ZnGa2Po3Te (Cm)

ZnGa2Po3Te was derived from ZnGa2Po4 (I-4; itself a constructed crystal) by rearranging the Zn and Ga atoms into a pattern of space group I-42m, then replacing 25% of the Po by Te in an ordered pattern.

The geometry is from PBEsol (VASP, 450 eV cutoff) under symmetry constraints. Single-point runs followed with the hybrid HSE06 (VASP). Values from the machine-learned potential PET-MAD-S 1.6 and r2SCAN (VASP) follow a separate relaxation.

Computing times, on virtual CPUs of a shared Intel Xeon server
Method | k-points | One run
PBEsol (VASP) | 4×4×4 | 4 min on 1 CPU
r2SCAN (VASP) | 4×4×4 | 3.2 min on 16 CPUs
v2-sregTM (VASP) | 4×4×4 | 10 min on 2 CPUs
SCAN0 (VASP) | 3×3×3 | 9.1 min on 16 CPUs
HSE06 (VASP) | 3×3×3 | 5.8 min on 16 CPUs
PET-MAD-S 1.6 | n/a | under 1 s on 1 CPU
One run is the wall time to compute the 7-atom cell from scratch, at fixed geometry with those k-points, plus any analysis of its bands, orbitals and charges, which differs between methods.

Spin-orbit coupling is left out of the properties listed below, though the crystal holds Te. Spin-orbit coupling splits the 6p bands of Po by 2 eV or more, so the gaps, masses and densities of states of a method without it are rough.

Band gap (eV): PBEsol gives 0.00, HSE06 gives 0.48, r2SCAN gives 0.23
Formation energy (eV/atom): PBEsol gives −0.180, PET-MAD-S 1.6 gives −0.307, r2SCAN gives −0.316
Volume per atom (Å³): PBEsol gives 31.55, PET-MAD-S 1.6 gives 32.39, r2SCAN gives 32.73
Bulk modulus (GPa): PET-MAD-S 1.6 gives 33

It has no band gap in PBEsol.

At 0 K, PET-MAD-S 1.6 finds no imaginary vibration in a supercell of 56 atoms.

The crystal is monoclinic (Cm). Its primitive cell in POSCAR format:
ZnGa2Po3Te
1.0
3.0171 3.0171 6.0504
2.9854 -3.0172 6.0662
6.0343 0.0317 -0.0159
Ga Zn Te Po
2 1 1 3
Direct
0.997 0.0009 0.0027
0.5007 0.4973 0.4991
0.2568 0.2476 0.2524
0.6342 0.0972 0.4028
0.8625 0.4133 0.6398
0.0833 0.6336 0.8664
0.4156 0.8602 0.0867

Zn has 3 Po at 2.73 and 1 Te at 2.64 Å; Ga has 3 Po at 2.74 and 1 Te at 2.66 Å.